Relaxed surfaces of UZrN2 (R-3m)

Miller indices refer to the conventional cell with roughly a = 3.4 Å, c = 16.4 Å. A slab's termination, or an adsorbate's site, needn't be the most stable one. Unless it was free, the lattice is the bulk crystal's, which may come from another functional.

A (10-14) slab (10 N, 5 U and 5 Zr atoms, net moment 11.2 μB), relaxed in r2SCAN:
20
Lattice="3.2925 0 0 0 6.8414 0 0 0 25.0585" pbc="T T F"
N 0 0.273 7.824
N 0 3.949 7.757
U 1.646 2.066 7.864
Zr 1.646 5.492 7.923
N 1.646 5.502 10.06
Zr 0 0.263 10.177
N 1.646 1.841 10.217
U 0 3.671 10.2
N 0 0.252 12.455
Zr 1.646 1.836 12.529
U 1.646 5.257 12.529
N 0 3.42 12.604
N 1.646 1.831 14.842
U 0 0.001 14.859
Zr 0 3.41 14.881
N 1.646 5.012 14.999
Zr 1.646 5.022 17.135
U 1.646 1.607 17.194
N 0 3.399 17.235
N 0 6.565 17.301

A (2 1 -3 13) slab (26 N, 13 U and 13 Zr atoms, net moment 27.8 μB), relaxed in r2SCAN with the first 20 atoms held:
52
Lattice="7.5925 0 0 2.1417 8.4437 0 0 0 26.129" pbc="T T F"
U 3.569 2.946 11.042
N 5.93 3.631 11.161
Zr 8.08 4.37 11.458
N 2.637 5.109 11.756
U 4.997 5.794 11.875
N 7.358 6.479 11.994
Zr 1.915 7.217 12.291
N 4.065 7.956 12.589
U 4.283 0.197 12.708
N 6.644 0.883 12.827
Zr 1.201 1.621 13.124
N 3.351 2.36 13.421
U 5.711 3.045 13.54
N 8.072 3.73 13.66
Zr 2.629 4.469 13.957
N 4.779 5.207 14.254
U 7.139 5.892 14.373
N 1.907 6.578 14.492
Zr 4.057 7.316 14.79
N 6.206 8.055 15.087
U 7.58 0.179 7.773
N 2.182 0.99 8.049
Zr 4.384 1.505 8.267
N 6.668 2.133 8.367
U 1.403 3.01 8.575
N 3.809 3.528 8.637
Zr 5.91 4.213 9.095
N 8.057 4.986 9.238
U 2.901 5.678 9.383
N 5.248 6.295 9.528
Zr 7.329 7.026 9.816
N 9.518 7.877 9.995
U 2.172 0.034 10.224
N 4.476 0.762 10.284
Zr 6.64 1.492 10.627
N 1.229 2.262 10.866
U 6.429 0.294 15.128
N 1.183 0.996 15.469
Zr 3.345 1.779 15.665
N 5.492 2.461 16.017
U 7.833 3.203 16.129
N 2.608 3.9 16.173
Zr 4.775 4.646 16.325
N 6.909 5.31 16.744
U 1.721 5.992 16.811
N 4.055 6.666 17.028
Zr 6.22 7.363 17.104
N 8.358 8.105 17.535
U 1.144 0.377 17.772
N 3.402 0.902 17.799
Zr 5.537 1.538 17.965
N 7.589 2.175 18.093

A (10-17) slab (24 N, 12 U and 12 Zr atoms, net moment 21.2 μB), relaxed in r2SCAN:
48
Lattice="3.2925 0 0 0 17.5062 0 0 0 26.5371" pbc="T T F"
Zr 0 5.313 7.915
N 1.646 3.892 8.1
N 0 12.073 8.441
U 1.646 10.737 8.567
U 0 2.229 8.783
N 1.646 0.558 9.214
N 0 9.244 9.194
Zr 1.646 7.676 9.663
Zr 0 16.549 9.716
N 0 6.147 9.93
N 1.646 15.044 9.955
U 0 13.265 10.364
U 1.646 4.435 10.584
N 1.646 11.427 10.859
N 0 2.696 11.123
Zr 0 9.867 11.405
Zr 1.646 1.165 11.499
N 1.646 8.314 11.747
N 0 17.086 11.771
U 0 6.575 12.377
U 1.646 15.342 12.362
N 0 13.597 12.818
N 1.646 4.822 12.974
Zr 1.646 12.053 13.159
Zr 0 3.286 13.378
N 0 10.517 13.563
N 1.646 1.742 13.719
U 1.646 8.764 14.16
U 0 17.503 14.175
N 0 7.025 14.79
N 1.646 15.759 14.766
Zr 0 14.174 15.038
Zr 1.646 5.472 15.132
N 1.646 12.643 15.414
N 0 3.912 15.678
U 0 10.904 15.953
U 1.646 2.074 16.173
N 0 0.295 16.582
N 1.646 9.192 16.607
Zr 1.646 16.296 16.821
Zr 0 7.663 16.874
N 1.646 6.095 17.343
N 0 14.781 17.323
U 1.646 13.11 17.754
U 0 4.601 17.97
N 1.646 3.266 18.096
N 0 11.446 18.437
Zr 1.646 10.026 18.622

A (2 1 -3 13) slab (26 N, 13 U and 13 Zr atoms, net moment 29.2 μB), relaxed in r2SCAN with the first 20 atoms held:
52
Lattice="7.5925 0 0 2.1417 8.4437 0 0 0 25.9506" pbc="T T F"
Zr 2.368 1.325 11.042
N 4.518 2.064 11.339
U 6.879 2.749 11.458
N 1.646 3.434 11.577
Zr 3.796 4.173 11.875
N 5.946 4.911 12.172
U 8.306 5.596 12.291
N 3.074 6.281 12.41
Zr 5.224 7.02 12.708
N 7.374 7.759 13.005
U 0 0 13.124
N 2.36 0.685 13.243
Zr 4.51 1.424 13.54
N 6.66 2.162 13.838
U 1.428 2.847 13.957
N 3.788 3.533 14.076
Zr 5.938 4.271 14.373
N 8.088 5.01 14.671
U 2.856 5.695 14.79
N 5.216 6.38 14.909
Zr 8.695 7.032 7.865
N 3.059 7.713 8.066
U 5.278 8.286 8.166
N 5.719 0.449 8.308
Zr 7.786 1.274 8.739
N 2.372 1.925 8.777
U 4.714 2.627 9.019
N 7.096 3.327 9.101
Zr 1.648 4.01 9.436
N 3.828 4.732 9.67
U 6.174 5.428 9.724
N 8.541 6.188 9.836
Zr 3.091 6.853 10.209
N 5.234 7.65 10.419
U 7.58 8.324 10.661
N 0.219 0.577 10.757
Zr 7.366 7.117 15.173
U 2.124 0.163 15.598
N 9.538 7.869 15.554
N 4.501 0.761 15.847
Zr 6.694 1.586 16.142
N 1.192 2.359 16.295
U 3.524 2.997 16.422
N 5.968 3.665 16.596
Zr 8.115 4.426 16.739
N 2.608 5.105 17.186
U 5.006 5.629 17.261
N 7.332 6.498 17.448
Zr 1.98 7.221 17.56
N 4.281 7.627 17.703
U 4.42 0.078 18.083
N 6.409 0.576 18.095

A (10-17) slab (12 N, 6 U and 6 Zr atoms, net moment 13.1 μB), relaxed in r2SCAN with the first 10 atoms held:
24
Lattice="3.2925 0 0 -1.6462 8.7531 0 0 0 26.1807" pbc="T T F"
N 0 2.681 11.059
Zr 1.646 1.126 11.416
N 1.646 8.324 11.772
U 0 6.586 12.342
N 1.646 4.848 12.912
Zr 0 3.293 13.269
N 1.646 1.738 13.625
U 0 0 14.195
N 0 7.015 14.765
Zr 1.646 5.46 15.121
Zr 0.007 5.375 7.889
N 1.661 3.988 8.049
U 0.001 2.244 8.729
N 1.648 0.56 9.175
Zr 1.647 7.784 9.619
N 0.002 6.201 9.895
U 1.65 4.456 10.526
N 0.007 3.908 15.635
U 1.65 2.106 16.12
N -0.003 0.376 16.586
Zr -0.004 7.649 16.815
N 1.64 6.137 17.366
N 1.614 3.168 18.029
U -0.011 4.567 17.975

A (11-26) slab (16 N, 8 U and 8 Zr atoms, net moment 14.3 μB), relaxed in r2SCAN:
32
Lattice="5.7028 0 0 1.9009 6.5721 0 0 0 26.9589" pbc="T T F"
N 6.038 3.712 8.094
U 2.01 4.917 8.46
Zr 0.982 1.752 8.66
N 2.776 2.759 9.201
N 3.772 6.289 9.269
U 4.724 4.122 9.886
Zr 3.712 0.839 9.968
N 5.693 1.947 10.529
N 6.653 5.418 10.588
Zr 2.808 6.562 11.349
U 1.908 3.288 11.424
N 2.848 1.09 11.977
N 3.787 4.633 12.128
Zr 5.691 5.728 12.739
U 4.752 2.458 12.768
N 5.693 0.262 13.404
N 6.663 3.81 13.555
U 1.901 1.614 14.191
Zr 2.863 4.916 14.22
N 4.767 6.011 14.831
N 3.805 2.982 14.982
U 4.745 0.784 15.535
Zr 5.746 4.082 15.61
N 0.96 2.125 16.429
N 1.901 5.226 16.371
Zr 2.941 3.233 16.991
U 3.83 6.522 17.073
N 4.782 4.355 17.69
N 3.878 1.313 17.758
Zr 5.671 2.32 18.299
U 6.544 5.727 18.499
N 0.616 0.36 18.865

A (1 1 -2 12) slab (20 N, 10 U and 10 Zr atoms, net moment 23.2 μB), relaxed in r2SCAN:
40
Lattice="5.7028 0 0 1.9009 8.7013 0 0 0 25.3177" pbc="T T F"
N 5.978 2.668 7.928
U 4.776 5.166 7.89
Zr 1.101 0.641 8.001
N 3.928 7.27 7.985
N 2.778 1.407 8.859
U 1.911 3.721 8.881
N 6.552 5.98 8.959
Zr 5.628 8.053 9.09
N 5.727 0.224 9.793
U 4.724 2.436 9.926
Zr 2.773 6.825 9.94
N 3.813 4.762 10
N 4.73 7.642 10.969
U 1.895 1.221 11.13
N 0.955 3.48 11.093
Zr 5.682 5.55 11.065
N 1.898 6.397 11.991
Zr 2.857 4.331 12.102
U 6.669 8.692 12.133
N 3.807 2.255 12.224
N 4.747 5.161 13.094
Zr 5.697 3.085 13.215
U 3.786 7.426 13.184
N 0.953 1.02 13.327
N 1.897 3.937 14.225
U 6.659 6.196 14.187
Zr 2.872 1.867 14.253
N 5.725 8.476 14.349
N 4.741 2.654 15.318
Zr 5.781 0.591 15.378
U 3.83 4.981 15.392
N 2.827 7.193 15.524
Zr 4.827 8.064 16.228
N 2.003 1.436 16.359
U 0.94 3.696 16.437
N 5.777 6.009 16.459
N 4.627 0.147 17.332
Zr 1.751 6.775 17.317
U 3.778 2.251 17.428
N 2.576 4.749 17.389

A (1 0 -1 10) slab (16 N, 8 U and 8 Zr atoms, net moment 16.3 μB), relaxed in r2SCAN:
32
Lattice="3.2925 0 0 0 11.0765 0 0 0 27.3748" pbc="T T F"
N 0 6.078 8.237
U 1.646 4.783 8.568
Zr 0 10.527 8.75
N 1.646 9.206 9.208
N 0 3.432 9.439
U 0 7.523 9.977
Zr 1.646 1.951 10.125
N 0 0.467 10.652
N 1.646 5.829 10.738
Zr 0 4.39 11.522
U 1.646 9.944 11.546
N 1.646 2.905 12.102
N 0 8.329 12.354
Zr 1.646 6.839 12.911
U 0 1.289 12.974
N 0 5.383 13.547
N 1.646 10.72 13.828
U 1.646 3.737 14.401
Zr 0 9.263 14.464
N 1.646 7.773 15.021
N 0 2.121 15.272
U 0 6.159 15.829
Zr 1.646 0.636 15.853
N 0 10.273 16.637
N 1.646 4.559 16.723
Zr 0 3.075 17.249
U 1.646 8.579 17.398
N 1.646 1.594 17.935
N 0 6.897 18.167
Zr 1.646 5.576 18.625
U 0 0.243 18.807
N 1.646 10.025 19.138

A (11-29) slab (36 N, 18 U and 18 Zr atoms, net moment 37 μB), relaxed in r2SCAN:
72
Lattice="7.5925 0 0 1.4278 11.3158 0 0 0 26.6074" pbc="T T F"
U 1.446 11.114 7.786
N 6.839 10.416 8.201
N 5.876 4.763 8.263
Zr 3.852 4.14 8.514
Zr 4.648 9.931 8.511
N 2.382 9.292 8.703
U 7.074 3.068 8.828
N 1.724 3.519 8.788
U 7.63 8.491 9.021
N 5.222 8.031 9.223
N 4.527 2.392 9.296
Zr 2.396 1.642 9.67
Zr 3.103 7.407 9.71
N 0.218 0.921 9.872
N 0.942 6.645 9.983
U 6.131 5.972 10.138
U 5.453 0.335 10.226
N 3.809 5.27 10.328
N 4.571 10.91 10.411
Zr 1.664 4.644 10.771
Zr 2.375 10.278 10.832
N 7.081 3.902 11.076
N 7.789 9.549 11.179
U 4.737 3.239 11.53
U 5.46 8.897 11.519
N 2.369 2.577 11.653
N 3.085 8.242 11.667
Zr 7.819 1.896 12.017
Zr 8.521 7.561 12.093
N 6.385 6.856 12.449
N 5.675 1.214 12.492
U 3.325 0.537 12.704
U 4.026 6.185 12.686
N 1.649 5.54 12.864
N 2.358 11.212 12.901
Zr 7.107 4.853 13.27
Zr 7.818 10.507 13.337
N 4.974 4.148 13.706
N 5.683 9.821 13.743
U 2.579 3.508 13.903
U 3.306 9.176 13.922
N 7.822 2.831 14.115
N 8.539 8.505 14.158
Zr 6.404 7.8 14.515
Zr 5.678 2.149 14.59
N 4.248 7.119 14.94
N 3.535 1.468 14.955
U 1.168 0.806 15.078
U 1.872 6.464 15.088
N 7.136 5.812 15.428
N 6.416 0.143 15.531
Zr 4.957 5.083 15.776
Zr 5.668 10.717 15.837
N 2.761 4.45 16.197
N 3.523 10.09 16.279
U 8.043 3.71 16.381
U 1.201 9.389 16.469
N 6.39 8.715 16.625
N 5.687 3.124 16.736
Zr 3.508 2.403 16.938
Zr 4.229 7.954 16.897
N 1.377 1.653 17.312
N 2.11 7.33 17.385
U 7.294 6.87 17.587
N 4.181 0.526 17.819
U 6.423 0.977 17.779
N 4.95 6.068 17.904
Zr 2.684 5.43 18.096
Zr 3.48 11.22 18.093
N 1.456 10.598 18.345
N 8.085 4.945 18.406
U 5.886 4.247 18.821

A (2 0 -2 17) slab (26 N, 13 U and 13 Zr atoms, net moment 27.7 μB), relaxed in r2SCAN with the first 21 atoms held:
52
Lattice="3.2925 0 0 -1.6462 19.7606 0 0 0 26.7298" pbc="T T F"
Zr 0 4.912 11.313
N 1.646 17.472 11.633
U 1.646 10.435 11.723
N 1.646 3.397 11.814
Zr 0 15.958 12.134
U 0 1.72 12.544
N 0 8.758 12.454
N 1.646 14.443 12.634
Zr 1.646 7.243 12.955
N 1.646 0.043 13.275
U 0 12.766 13.365
N 0 5.728 13.455
Zr 1.646 18.289 13.775
N 1.646 11.089 14.095
U 1.646 4.052 14.186
N 0 16.774 14.276
Zr 0 9.575 14.596
N 0 2.375 14.916
U 1.646 15.098 15.006
N 1.646 8.06 15.097
Zr 1.646 0.86 15.417
N -0.037 6.926 8.214
U 1.635 5.532 8.391
Zr -0.003 11.244 9
N 0 17.9 9.027
N -0.006 4.024 9.14
U 1.646 16.586 9.251
N 1.639 9.899 9.358
Zr 1.643 2.571 9.833
U 0.007 8.147 10.018
N -0.001 15.168 10.014
N -0.002 1.117 10.204
Zr 1.646 13.634 10.57
N 1.654 6.406 10.659
U 0 19.206 10.87
N 0 12.109 10.984
N 0 13.389 15.744
U 0.004 6.361 15.793
N 1.641 19.119 16.066
Zr 1.646 11.822 16.199
N 1.649 4.712 16.573
U -0.007 17.381 16.716
N 0.001 10.343 16.771
Zr 0.002 3.194 16.975
U 1.648 8.723 17.38
N 1.649 15.623 17.372
N 1.655 1.687 17.544
Zr 0.001 14.273 17.71
N 0.014 7.051 18.212
U 0.001 0.237 18.349
Zr 1.653 5.685 18.519
N 0.014 18.62 18.528
